Relaxed structures from a DFT study of O at the coincidence interface of Mo(110) with TiN(001)

They can include metastable forms and reference structures, such as a clean host or a free molecule. Learned potentials proposed many of the starting structures, and made any amorphous part.

A slab (Mo70N40Ti40), relaxed in r2SCAN with the first 32 atoms held:
150
Lattice="8.1857 0 0 1.819 10.29 0 0 0 33.25" pbc="T T F"
N 4.089 0.005 12.863
N 6.086 2.062 12.922
N 3.911 8.238 12.922
N 8.182 0.005 13.041
Ti 6.168 0.064 13.035
Ti 4.034 2.011 12.991
Ti 6.02 4.098 13.034
Ti 3.977 6.202 13.034
Ti 5.963 8.289 12.991
Ti 3.829 10.236 13.035
N 2.019 2.01 13.082
Ti 8.172 2.113 13.133
N 4.009 4.092 13.115
N 8.086 4.113 13.121
Ti 1.993 4.152 13.093
Ti 8.005 6.148 13.093
N 1.911 6.187 13.121
N 5.988 6.208 13.115
Ti 1.825 8.187 13.133
N 7.979 8.29 13.082
Mo 4.084 3.924 15.32
Mo 5.913 6.376 15.32
Mo 2.296 1.404 15.428
Mo 7.701 8.896 15.428
Mo 7.676 1.217 15.636
Mo 5.024 1.285 15.592
Mo 6.889 3.854 15.612
Mo 3.108 6.446 15.612
Mo 4.973 9.015 15.592
Mo 2.321 9.083 15.636
Mo 1.295 3.851 15.683
Mo 8.702 6.449 15.683
N 2.042 0.005 6.498
N 6.136 0.005 6.498
N 4.043 2.067 6.505
N 8.138 2.067 6.509
N 1.952 4.123 6.532
N 6.045 4.124 6.524
N 3.952 6.176 6.524
N 8.045 6.177 6.532
N 1.859 8.233 6.509
N 5.954 8.233 6.505
Ti 4.089 0.005 6.669
Ti 8.182 0.005 6.69
Ti 1.997 2.068 6.703
Ti 6.091 2.07 6.685
Ti 3.998 4.125 6.712
Ti 8.091 4.125 6.714
Ti 1.906 6.175 6.714
Ti 5.999 6.175 6.713
Ti 3.906 8.23 6.685
Ti 8 8.232 6.703
Ti 2.038 0.005 8.713
N 4.089 0.005 8.677
Ti 6.14 0.005 8.713
N 8.182 0.005 8.716
N 1.997 2.065 8.735
Ti 4.042 2.066 8.722
N 6.092 2.065 8.701
Ti 8.14 2.064 8.722
Ti 1.952 4.121 8.746
Ti 6.044 4.125 8.739
N 8.092 4.122 8.747
N 1.906 6.178 8.747
Ti 3.953 6.175 8.739
Ti 8.045 6.179 8.746
Ti 1.857 8.236 8.722
N 3.905 8.235 8.701
Ti 5.955 8.234 8.722
N 8.001 8.235 8.735
N 3.998 4.122 8.752
N 6 6.178 8.752
Ti 4.089 0.005 10.831
Ti 6.102 2.06 10.843
Ti 3.895 8.24 10.843
N 2.038 0.005 10.872
N 6.14 0.005 10.872
Ti 8.182 0.005 10.862
Ti 1.989 2.057 10.88
N 4.042 2.064 10.872
N 8.141 2.062 10.905
N 1.951 4.12 10.932
Ti 3.994 4.117 10.909
N 6.047 4.124 10.903
Ti 8.098 4.114 10.886
Ti 1.899 6.186 10.885
N 3.951 6.176 10.903
Ti 6.003 6.183 10.908
N 8.047 6.18 10.932
N 1.856 8.238 10.904
N 5.956 8.236 10.872
Ti 8.008 8.243 10.879
Mo 4.091 0.005 17.675
Mo 3.178 2.603 17.732
Mo 5.883 2.581 17.712
Mo 5.002 5.149 17.711
Mo 4.119 7.718 17.713
Mo 6.822 7.696 17.725
Mo 1.368 0.045 17.775
Mo 0.461 2.55 17.786
Mo 2.304 5.141 17.769
Mo 7.699 5.155 17.771
Mo 9.54 7.747 17.789
Mo 8.632 10.254 17.779
Mo 2.295 1.286 19.974
Mo 4.999 1.291 19.979
Mo 7.714 1.292 19.987
Mo 1.358 3.864 19.986
Mo 4.107 3.854 19.972
Mo 6.819 3.861 19.975
Mo 3.187 6.43 19.966
Mo 5.904 6.435 19.971
Mo 8.643 6.439 19.975
Mo 2.293 9.003 19.983
Mo 5.004 9.006 19.968
Mo 7.71 9.014 19.97
Mo 1.369 0.008 22.207
Mo 4.106 0.014 22.23
Mo 0.457 2.569 22.211
Mo 3.175 2.581 22.2
Mo 5.899 2.561 22.232
Mo 2.28 5.148 22.192
Mo 5 5.142 22.203
Mo 7.715 5.133 22.205
Mo 4.11 7.733 22.202
Mo 6.827 7.724 22.203
Mo 9.548 7.718 22.194
Mo 8.654 10.287 22.2
Mo 2.292 1.277 24.442
Mo 5.005 1.289 24.412
Mo 7.716 1.297 24.443
Mo 4.111 3.846 24.446
Mo 1.351 3.866 24.408
Mo 3.192 6.436 24.428
Mo 5.914 6.432 24.435
Mo 8.639 6.431 24.428
Mo 2.292 8.998 24.406
Mo 7.716 9.019 24.445
Mo 6.815 3.855 24.46
Mo 5.015 9.013 24.458
Mo 5 5.185 26.523
Mo 7.746 5.215 26.517
Mo 4.084 7.651 26.517
Mo 6.831 7.683 26.521
Mo 1.262 0.022 26.568
Mo 0.566 2.556 26.571
Mo 2.975 2.713 26.588
Mo 2.303 5.107 26.567
Mo 9.527 7.761 26.566
Mo 8.855 10.157 26.584

A slab (Mo70N40OTi40), relaxed in r2SCAN with the first 32 atoms held:
151
Lattice="8.1857 0 0 1.819 10.29 0 0 0 33.25" pbc="T T F"
N 4.089 0.005 12.863
N 6.086 2.062 12.922
N 3.911 8.238 12.922
N 8.182 0.005 13.041
Ti 6.168 0.064 13.035
Ti 4.034 2.011 12.991
Ti 6.02 4.098 13.034
Ti 3.977 6.202 13.034
Ti 5.963 8.289 12.991
Ti 3.829 10.236 13.035
N 2.019 2.01 13.082
Ti 8.172 2.113 13.133
N 4.009 4.092 13.115
N 8.086 4.113 13.121
Ti 1.993 4.152 13.093
Ti 8.005 6.148 13.093
N 1.911 6.187 13.121
N 5.988 6.208 13.115
Ti 1.825 8.187 13.133
N 7.979 8.29 13.082
Mo 4.084 3.924 15.32
Mo 5.913 6.376 15.32
Mo 2.296 1.404 15.428
Mo 7.701 8.896 15.428
Mo 7.676 1.217 15.636
Mo 5.024 1.285 15.592
Mo 6.889 3.854 15.612
Mo 3.108 6.446 15.612
Mo 4.973 9.015 15.592
Mo 2.321 9.083 15.636
Mo 1.295 3.851 15.683
Mo 8.702 6.449 15.683
O 8.004 8.21 4.316
Ti 8.001 8.228 5.953
N 6.136 0.002 6.536
N 4.047 2.064 6.512
N 8.136 2.061 6.516
N 1.95 4.123 6.536
N 6.048 4.128 6.528
N 3.952 6.183 6.531
N 3.862 10.287 6.508
N 8.045 6.18 6.573
N 1.857 8.234 6.556
N 5.958 8.234 6.551
Ti 2.001 2.063 6.697
Ti 6.09 2.078 6.678
Ti 3.996 4.127 6.706
Ti 8.093 4.116 6.705
Ti 1.897 6.184 6.711
Ti 6.008 6.184 6.709
Ti 3.907 8.23 6.676
Ti 5.919 10.284 6.67
Ti 9.992 10.285 6.687
N 4.091 0.001 8.673
N 8.183 0 8.71
N 1.997 2.06 8.729
Ti 4.048 2.062 8.716
N 6.093 2.053 8.692
Ti 8.135 2.059 8.716
Ti 1.947 4.121 8.738
N 3.998 4.124 8.744
Ti 6.05 4.126 8.732
N 8.091 4.13 8.736
N 1.905 6.18 8.738
Ti 3.952 6.187 8.732
N 5.999 6.18 8.744
Ti 8.044 6.215 8.737
Ti 1.811 8.237 8.719
N 3.907 8.235 8.684
Ti 6.005 8.233 8.72
Ti 3.861 10.281 8.708
Ti 7.961 10.252 8.706
N 8.001 8.233 8.801
Ti 4.094 -0.001 10.819
Ti 8.181 0.002 10.845
Ti 6.103 2.061 10.841
Ti 3.897 8.241 10.841
N 2.04 0.004 10.87
N 6.143 0.001 10.875
Ti 1.991 2.051 10.87
N 4.043 2.063 10.87
N 8.142 2.062 10.903
N 1.95 4.12 10.928
Ti 3.994 4.121 10.896
N 6.047 4.124 10.902
Ti 8.098 4.111 10.875
Ti 1.9 6.19 10.864
N 3.951 6.176 10.901
Ti 6.004 6.184 10.888
N 8.046 6.182 10.936
N 1.857 8.238 10.908
N 5.959 8.234 10.875
Ti 8.012 8.238 10.953
Mo 4.089 0.005 17.677
Mo 3.176 2.6 17.727
Mo 5.879 2.58 17.711
Mo 4.999 5.151 17.709
Mo 4.118 7.722 17.711
Mo 6.82 7.701 17.727
Mo 1.366 0.044 17.778
Mo 0.46 2.551 17.789
Mo 2.303 5.144 17.767
Mo 7.694 5.157 17.767
Mo 9.536 7.749 17.788
Mo 8.63 10.256 17.779
Mo 2.294 1.281 19.977
Mo 4.994 1.295 19.978
Mo 7.707 1.29 19.986
Mo 1.356 3.857 19.975
Mo 4.101 3.86 19.971
Mo 6.816 3.865 19.972
Mo 3.18 6.435 19.972
Mo 5.895 6.441 19.971
Mo 8.639 6.444 19.975
Mo 2.29 9.011 19.986
Mo 5.003 9.006 19.978
Mo 7.702 9.02 19.977
Mo 1.354 0.011 22.209
Mo 4.089 0.005 22.25
Mo 6.823 0 22.209
Mo 0.461 2.578 22.198
Mo 3.174 2.585 22.209
Mo 5.883 2.556 22.21
Mo 7.718 5.139 22.183
Mo 2.278 5.162 22.183
Mo 4.998 5.15 22.194
Mo 4.113 7.744 22.21
Mo 6.822 7.716 22.209
Mo 9.535 7.723 22.198
Mo 2.282 1.272 24.447
Mo 7.692 1.314 24.428
Mo 1.339 3.866 24.417
Mo 4.105 3.856 24.436
Mo 6.824 3.876 24.383
Mo 3.172 6.425 24.382
Mo 5.891 6.444 24.436
Mo 8.657 6.434 24.418
Mo 2.304 8.987 24.428
Mo 7.714 9.028 24.447
Mo 4.991 1.313 24.472
Mo 5.005 8.987 24.472
Mo 3.043 2.577 26.509
Mo 8.61 2.614 26.515
Mo 1.387 7.685 26.514
Mo 6.954 7.723 26.508
Mo 1.166 0.109 26.577
Mo 2.332 5.089 26.558
Mo 7.665 5.21 26.558
Mo 8.832 10.192 26.577
Mo 5.407 4.015 26.749
Mo 4.588 6.285 26.748

A slab (Mo70N40OTi40), relaxed in r2SCAN with the first 32 atoms held:
151
Lattice="8.1857 0 0 1.819 10.29 0 0 0 33.25" pbc="T T F"
N 4.089 0.005 12.863
N 6.086 2.062 12.922
N 3.911 8.238 12.922
N 8.182 0.005 13.041
Ti 6.168 0.064 13.035
Ti 4.034 2.011 12.991
Ti 6.02 4.098 13.034
Ti 3.977 6.202 13.034
Ti 5.963 8.289 12.991
Ti 3.829 10.236 13.035
N 2.019 2.01 13.082
Ti 8.172 2.113 13.133
N 4.009 4.092 13.115
N 8.086 4.113 13.121
Ti 1.993 4.152 13.093
Ti 8.005 6.148 13.093
N 1.911 6.187 13.121
N 5.988 6.208 13.115
Ti 1.825 8.187 13.133
N 7.979 8.29 13.082
Mo 4.084 3.924 15.32
Mo 5.913 6.376 15.32
Mo 2.296 1.404 15.428
Mo 7.701 8.896 15.428
Mo 7.676 1.217 15.636
Mo 5.024 1.285 15.592
Mo 6.889 3.854 15.612
Mo 3.108 6.446 15.612
Mo 4.973 9.015 15.592
Mo 2.321 9.083 15.636
Mo 1.295 3.851 15.683
Mo 8.702 6.449 15.683
N 2.042 0.005 6.498
N 6.136 0.005 6.498
N 4.043 2.067 6.505
N 8.138 2.067 6.509
N 1.952 4.123 6.532
N 6.045 4.124 6.524
N 3.952 6.176 6.524
N 8.045 6.177 6.532
N 1.859 8.233 6.509
N 5.954 8.233 6.505
Ti 4.089 0.005 6.669
Ti 8.182 0.005 6.69
Ti 1.997 2.068 6.703
Ti 6.091 2.07 6.685
Ti 3.998 4.125 6.713
Ti 8.091 4.125 6.714
Ti 1.906 6.175 6.714
Ti 5.999 6.176 6.712
Ti 3.906 8.23 6.685
Ti 8 8.232 6.703
Ti 2.038 0.005 8.713
N 4.089 0.005 8.677
Ti 6.14 0.005 8.713
N 8.182 0.005 8.716
N 1.997 2.065 8.735
Ti 4.042 2.066 8.722
N 6.092 2.065 8.701
Ti 8.14 2.064 8.722
Ti 1.952 4.121 8.746
Ti 6.044 4.125 8.739
N 8.092 4.122 8.747
N 1.906 6.178 8.747
Ti 3.953 6.175 8.739
Ti 8.045 6.179 8.746
Ti 1.857 8.236 8.722
N 3.905 8.235 8.7
Ti 5.956 8.234 8.722
N 8.001 8.235 8.735
N 3.998 4.122 8.751
N 6 6.178 8.752
Ti 4.089 0.005 10.83
Ti 6.102 2.06 10.843
Ti 3.895 8.24 10.843
N 2.038 0.005 10.872
N 6.14 0.005 10.871
Ti 8.182 0.005 10.862
Ti 1.989 2.057 10.879
N 4.042 2.064 10.872
N 8.141 2.062 10.904
N 1.951 4.12 10.932
Ti 3.994 4.117 10.907
N 6.046 4.124 10.903
Ti 8.098 4.114 10.885
Ti 1.899 6.187 10.885
N 3.951 6.176 10.903
Ti 6.003 6.183 10.909
N 8.047 6.18 10.932
N 1.856 8.238 10.904
N 5.956 8.236 10.872
Ti 8.008 8.243 10.879
Mo 4.089 0.001 17.675
Mo 3.18 2.6 17.723
Mo 5.88 2.578 17.712
Mo 4.999 5.148 17.712
Mo 4.116 7.716 17.71
Mo 6.822 7.696 17.731
Mo 1.369 0.044 17.779
Mo 0.461 2.551 17.789
Mo 2.299 5.141 17.769
Mo 7.695 5.157 17.768
Mo 9.539 7.747 17.787
Mo 8.632 10.252 17.776
Mo 2.292 1.279 19.974
Mo 4.999 1.29 19.972
Mo 7.712 1.29 19.983
Mo 1.366 3.856 19.971
Mo 4.096 3.858 19.97
Mo 6.819 3.864 19.97
Mo 3.184 6.436 19.975
Mo 5.894 6.442 19.971
Mo 8.645 6.431 19.985
Mo 2.289 9.002 19.984
Mo 5.006 9.005 19.977
Mo 7.709 9.008 19.975
Mo 1.357 0.006 22.196
Mo 0.457 2.573 22.201
Mo 3.182 2.568 22.207
Mo 5.888 2.558 22.2
Mo 7.726 5.139 22.182
Mo 2.287 5.159 22.208
Mo 5.012 5.152 22.198
Mo 4.1 7.742 22.231
Mo 6.831 7.709 22.194
Mo 9.549 7.725 22.212
Mo 5.904 10.276 22.236
Mo 8.641 10.285 22.206
Mo 7.721 1.312 24.387
Mo 1.373 3.86 24.428
Mo 4.091 3.857 24.445
Mo 6.818 3.866 24.432
Mo 3.182 6.439 24.447
Mo 5.875 6.444 24.42
Mo 8.648 6.432 24.432
Mo 5.008 8.993 24.421
Mo 7.721 9.013 24.45
Mo 2.295 1.265 24.455
Mo 5.017 1.275 24.473
Mo 2.28 9.005 24.47
Mo 3.206 2.621 26.515
Mo 5.944 2.63 26.526
Mo 2.266 5.103 26.523
Mo 5.003 5.184 26.499
Mo 7.691 5.184 26.545
Mo 9.511 7.668 26.55
Mo 1.167 0.135 26.568
Mo 0.465 2.522 26.551
Mo 6.991 7.617 26.613
Mo 6.89 0.001 26.667
O 8.125 8.779 27.8
